Relaxed structures: Fm-3m TaC(100) on P63/mmc BaAgSb(10-10)

9 cells of TaC(100) on 2 of BaAgSb(10-10), with [01-1] along [0001]; the film is strained by +2.5% and −2.6% in the plane and +0.2% along its normal. The learned potential PET-MAD placed the film on the substrate, for up to three pairs of terminations. DFT then relaxed up to 6 Å on each side of the interface, with the rest of the substrate held and the rest of the film rigid, and the same atoms of each slab alone.

The interface (24 Ag, 24 Ba, 54 C, 24 Sb and 54 Ta atoms), relaxed in r2SCAN+rVV10:
180
Lattice="0 9.2083 0 -9.6881 0 0 0 0 53.76" pbc="T T F"
Ag -7.264 6.901 7.134
Ag -2.42 6.901 7.134
Sb -9.686 6.899 8.197
Sb -4.842 6.899 8.197
Ba -7.265 4.609 9.685
Ba -2.421 4.609 9.685
Ba -7.262 9.203 9.683
Ba -2.418 9.203 9.683
Sb -9.685 2.301 10.936
Sb -4.841 2.301 10.936
Ag -4.843 6.907 10.999
Ag 0.001 6.907 10.999
Ag -7.261 2.301 12.419
Ag -2.417 2.301 12.419
Sb -7.266 6.906 12.398
Sb -2.422 6.906 12.398
Ba -4.844 0 13.803
Ba 0 0 13.803
Ba -4.844 4.604 13.803
Ba 0 4.604 13.803
Sb -7.266 2.302 15.201
Sb -2.422 2.302 15.201
Ag -7.266 6.906 15.201
Ag -2.422 6.906 15.201
Ag -4.844 2.302 16.599
Ag 0 2.302 16.599
Sb -4.844 6.906 16.599
Sb 0 6.906 16.599
Ba -7.266 0 17.998
Ba -2.422 0 17.998
Ba -7.266 4.604 17.998
Ba -2.422 4.604 17.998
Sb -4.844 2.302 19.396
Sb 0 2.302 19.396
Ag -4.844 6.906 19.396
Ag 0 6.906 19.396
Ag -7.266 2.302 20.794
Ag -2.422 2.302 20.794
Sb -7.266 6.906 20.794
Sb -2.422 6.906 20.794
Ba -4.844 0 22.193
Ba 0 0 22.193
Ba -4.844 4.604 22.193
Ba 0 4.604 22.193
Sb -7.266 2.302 23.591
Sb -2.422 2.302 23.591
Ag -7.266 6.906 23.591
Ag -2.422 6.906 23.591
Ag -4.844 2.302 24.99
Ag 0 2.302 24.99
Sb -4.844 6.906 24.99
Sb 0 6.906 24.99
Ba -7.266 0 26.388
Ba -2.422 0 26.388
Ba -7.266 4.604 26.388
Ba -2.422 4.604 26.388
Sb -4.822 2.302 27.784
Sb -0.022 2.302 27.784
Ag -9.686 6.91 27.794
Ag -4.846 6.91 27.794
Ag -7.266 2.301 29.056
Ag -2.422 2.302 29.208
Sb -7.266 6.91 29.257
Sb -2.422 6.91 29.25
Ba -4.837 4.636 30.562
Ba -0.006 4.636 30.563
Ba -4.838 9.182 30.572
Ba -0.006 9.183 30.57
Sb -7.266 2.305 31.779
Sb -2.421 2.307 31.981
Ag -9.607 2.314 33.088
Ag -4.924 2.315 33.087
C -8.889 2.32 35.241
C -5.646 2.32 35.24
C -8.879 5.396 35.166
C -5.656 5.396 35.166
C -2.424 5.383 35.163
C -8.88 8.452 35.166
C -5.655 8.452 35.165
C -2.423 8.465 35.165
C -2.423 2.32 35.328
Ta -7.267 0.758 35.356
Ta -3.992 0.755 35.396
Ta -0.855 0.754 35.395
Ta -7.267 3.883 35.358
Ta -3.993 3.885 35.395
Ta -0.854 3.885 35.395
Ta -7.268 6.924 35.385
Ta -4.038 6.924 35.399
Ta -0.809 6.924 35.399
C -7.268 0.763 37.444
C -7.267 3.877 37.444
C -7.268 6.923 37.447
C -4.029 0.795 37.474
C -0.817 0.794 37.474
Ta -8.832 2.319 37.522
Ta -5.703 2.318 37.522
Ta -2.423 2.322 37.543
C -4.031 3.844 37.473
C -0.816 3.844 37.473
Ta -8.895 5.347 37.526
Ta -5.64 5.348 37.525
C -4.074 6.924 37.453
C -0.773 6.925 37.453
Ta -8.892 8.502 37.525
Ta -5.643 8.502 37.526
Ta -2.423 5.427 37.556
Ta -2.424 8.419 37.555
Ta -7.267 0.789 39.66
Ta -4.045 0.768 39.682
Ta -0.802 0.768 39.682
C -8.893 2.321 39.729
C -5.641 2.321 39.729
C -2.424 2.32 39.746
Ta -7.267 3.851 39.661
Ta -4.044 3.873 39.682
Ta -0.803 3.873 39.682
C -8.877 5.401 39.727
C -5.658 5.401 39.727
C -2.424 5.382 39.741
Ta -7.268 6.925 39.665
Ta -4.024 6.925 39.664
Ta -0.822 6.924 39.664
C -8.877 8.449 39.727
C -5.659 8.448 39.727
C -2.423 8.468 39.741
C -7.268 0.784 41.929
C -4.038 0.784 41.929
C -0.809 0.784 41.929
Ta -8.882 2.319 41.929
Ta -5.653 2.319 41.929
Ta -2.424 2.319 41.929
C -7.268 3.854 41.929
C -4.038 3.854 41.929
C -0.809 3.854 41.929
Ta -8.882 5.388 41.929
Ta -5.653 5.388 41.929
Ta -2.424 5.388 41.929
C -7.268 6.923 41.929
C -4.038 6.923 41.929
C -0.809 6.923 41.929
Ta -8.882 8.458 41.929
Ta -5.653 8.458 41.929
Ta -2.424 8.458 41.929
Ta -7.268 0.784 44.1
Ta -4.038 0.784 44.1
Ta -0.809 0.784 44.1
Ta -7.268 3.854 44.1
Ta -4.038 3.854 44.1
Ta -0.809 3.854 44.1
Ta -7.268 6.923 44.1
Ta -4.038 6.923 44.1
Ta -0.809 6.923 44.1
C -8.882 2.319 44.179
C -5.653 2.319 44.179
C -2.423 2.319 44.179
C -8.882 5.389 44.179
C -5.653 5.389 44.179
C -2.423 5.389 44.179
C -8.882 8.458 44.179
C -5.653 8.458 44.179
C -2.423 8.458 44.179
Ta -8.88 2.323 46.237
Ta -5.65 2.323 46.237
Ta -2.421 2.323 46.237
Ta -8.88 5.393 46.237
Ta -5.65 5.393 46.237
Ta -2.421 5.393 46.237
Ta -8.88 8.462 46.237
Ta -5.65 8.462 46.237
Ta -2.421 8.462 46.237
C -7.266 0.788 46.458
C -4.036 0.788 46.458
C -0.807 0.788 46.458
C -7.266 3.857 46.458
C -4.036 3.857 46.458
C -0.807 3.857 46.458
C -7.266 6.927 46.458
C -4.036 6.927 46.458
C -0.807 6.927 46.458

The strained slab of Fm-3m TaC(100) alone (54 C and 54 Ta atoms), relaxed in r2SCAN+rVV10:
108
Lattice="0 9.2083 0 -9.6881 0 0 0 0 25.6" pbc="T T F"
C -8.885 2.316 7.173
C -5.656 2.316 7.173
C -2.426 2.316 7.173
C -8.885 5.386 7.173
C -5.656 5.386 7.173
C -2.426 5.386 7.173
C -8.885 8.455 7.173
C -5.656 8.455 7.173
C -2.426 8.455 7.173
Ta -7.27 0.781 7.38
Ta -4.041 0.781 7.38
Ta -0.811 0.781 7.38
Ta -7.27 3.851 7.38
Ta -4.041 3.851 7.38
Ta -0.811 3.851 7.38
Ta -7.27 6.92 7.38
Ta -4.041 6.92 7.38
Ta -0.811 6.92 7.38
C -7.271 0.781 9.441
C -4.041 0.781 9.441
C -0.812 0.781 9.441
C -7.271 3.851 9.441
C -4.041 3.851 9.441
C -0.812 3.851 9.441
C -7.271 6.92 9.441
C -4.041 6.92 9.441
C -0.812 6.92 9.441
Ta -8.885 2.316 9.523
Ta -5.656 2.316 9.523
Ta -2.426 2.316 9.523
Ta -8.885 5.386 9.523
Ta -5.656 5.386 9.523
Ta -2.426 5.386 9.523
Ta -8.885 8.455 9.523
Ta -5.656 8.455 9.523
Ta -2.426 8.455 9.523
Ta -7.271 0.784 11.655
Ta -4.041 0.784 11.655
Ta -0.812 0.784 11.655
C -8.885 2.319 11.714
C -5.656 2.319 11.714
C -2.427 2.319 11.714
Ta -7.271 3.854 11.655
Ta -4.041 3.854 11.655
Ta -0.812 3.854 11.655
C -8.885 5.388 11.714
C -5.656 5.388 11.714
C -2.427 5.388 11.714
Ta -7.271 6.923 11.655
Ta -4.041 6.923 11.655
Ta -0.812 6.923 11.655
C -8.885 8.458 11.714
C -5.656 8.458 11.714
C -2.427 8.458 11.714
C -7.27 0.782 13.909
C -4.041 0.782 13.909
C -0.811 0.782 13.909
Ta -8.885 2.317 13.909
Ta -5.655 2.317 13.909
Ta -2.426 2.317 13.909
C -7.27 3.851 13.909
C -4.041 3.851 13.909
C -0.811 3.851 13.909
Ta -8.885 5.386 13.909
Ta -5.655 5.386 13.909
Ta -2.426 5.386 13.909
C -7.27 6.921 13.909
C -4.041 6.921 13.909
C -0.811 6.921 13.909
Ta -8.885 8.455 13.909
Ta -5.655 8.455 13.909
Ta -2.426 8.455 13.909
Ta -7.27 0.782 16.08
Ta -4.041 0.782 16.08
Ta -0.811 0.782 16.08
Ta -7.27 3.851 16.08
Ta -4.041 3.851 16.08
Ta -0.811 3.851 16.08
Ta -7.27 6.921 16.08
Ta -4.041 6.921 16.08
Ta -0.811 6.921 16.08
C -8.885 2.317 16.159
C -5.655 2.317 16.159
C -2.426 2.317 16.159
C -8.885 5.386 16.159
C -5.655 5.386 16.159
C -2.426 5.386 16.159
C -8.885 8.456 16.159
C -5.655 8.456 16.159
C -2.426 8.456 16.159
Ta -8.882 2.321 18.218
Ta -5.653 2.321 18.218
Ta -2.423 2.321 18.218
Ta -8.882 5.39 18.218
Ta -5.653 5.39 18.218
Ta -2.423 5.39 18.218
Ta -8.882 8.46 18.218
Ta -5.653 8.46 18.218
Ta -2.423 8.46 18.218
C -7.268 0.785 18.438
C -4.039 0.785 18.438
C -0.809 0.785 18.438
C -7.268 3.855 18.438
C -4.039 3.855 18.438
C -0.809 3.855 18.438
C -7.268 6.924 18.438
C -4.039 6.924 18.438
C -0.809 6.924 18.438
